Relaxed structures from a DFT study of gaseous PH2(NHtBu); name: (tert-butylamino)phosphine

They can include metastable forms and fragments. An ion may have rearranged or come apart. Learned potentials proposed many of the starting structures.

The neutral form of PH2(NHtBu) (4 C, 12 H, 1 N and 1 P atoms, singlet), relaxed in ωB97X-D3(BJ):
18
pbc="F F F"
P 2.552 -0.488 0.143
H 2.561 0.523 -0.865
H 2.611 0.458 1.199
C -1.478 -0.947 0.457
C -0.267 -0.116 0.017
C -0.41 0.272 -1.463
C -0.164 1.141 0.884
N 0.928 -0.956 0.228
H -2.413 -0.385 0.31
H -1.549 -1.876 -0.133
H -1.393 -1.219 1.52
H 0.469 0.838 -1.807
H -0.507 -0.628 -2.091
H -1.301 0.901 -1.623
H 0.672 1.782 0.567
H -0.013 0.872 1.94
H -1.09 1.732 0.802
H 0.792 -1.906 -0.085

The cation of PH2(NHtBu) (4 C, 12 H, 1 N and 1 P atoms, charge +1, doublet), relaxed in ωB97X-D3(BJ):
18
pbc="F F F"
P 2.29 -0.506 0.825
H 3.37 -1.036 0.093
H 2.545 0.873 0.95
C -1.278 -1.042 0.495
C -0.319 0.002 -0.092
C -0.727 0.394 -1.517
C -0.205 1.224 0.814
N 1.023 -0.65 -0.212
H -2.289 -0.612 0.555
H -1.332 -1.939 -0.141
H -0.969 -1.342 1.508
H -0.024 1.122 -1.948
H -0.779 -0.487 -2.176
H -1.727 0.851 -1.491
H 0.482 1.979 0.402
H 0.109 0.952 1.836
H -1.195 1.694 0.902
H 1.025 -1.479 -0.804

The neutral form of PH(NHtBu) (4 C, 11 H, 1 N and 1 P atoms, doublet), relaxed in ωB97X-D3(BJ):
17
pbc="F F F"
P -2.147 -0.613 1.416
H -2.005 -1.423 2.577
C 1.353 -0.739 -0.576
C 0.106 0.021 -0.109
C 0.501 1.397 0.449
C -0.87 0.187 -1.278
N -0.531 -0.784 0.946
H 1.078 -1.723 -0.984
H 2.054 -0.894 0.262
H 1.884 -0.171 -1.356
H 0.985 2.015 -0.324
H -0.391 1.93 0.814
H 1.202 1.288 1.292
H -1.769 0.745 -0.975
H -0.385 0.745 -2.094
H -1.187 -0.795 -1.662
H 0.121 -1.186 1.602

The cation of PH(NHtBu) (4 C, 11 H, 1 N and 1 P atoms, charge +1, singlet), relaxed in ωB97X-D3(BJ):
17
pbc="F F F"
P 0.569 -0.783 2.405
H 0.484 -2.16 2.757
C 0.931 -0.268 -1.282
C -0.027 0.099 -0.143
C 0.33 1.44 0.485
C -1.488 0.058 -0.604
N 0.116 -0.983 0.89
H 0.694 -1.257 -1.705
H 1.977 -0.267 -0.94
H 0.831 0.472 -2.089
H 0.224 2.227 -0.274
H -0.342 1.696 1.321
H 1.373 1.465 0.84
H -2.175 0.293 0.223
H -1.636 0.805 -1.397
H -1.753 -0.927 -1.019
H -0.108 -1.91 0.533

The anion of PH(NHtBu) (4 C, 11 H, 1 N and 1 P atoms, charge -1, singlet), relaxed in ωB97X-D3(BJ):
17
pbc="F F F"
P 0.323 1.416 2.345
H 0.186 0.152 3.038
C 0.17 -1.323 0.431
C -0.057 0.081 -0.158
C -1.102 -0.005 -1.282
C 1.261 0.613 -0.73
N -0.557 1.033 0.844
H -0.775 -1.728 0.833
H 0.558 -2.029 -0.327
H 0.887 -1.255 1.263
H -0.773 -0.683 -2.09
H -2.063 -0.385 -0.891
H -1.279 0.996 -1.709
H 1.091 1.58 -1.231
H 1.699 -0.097 -1.456
H 1.967 0.782 0.098
H -1.536 0.853 1.02
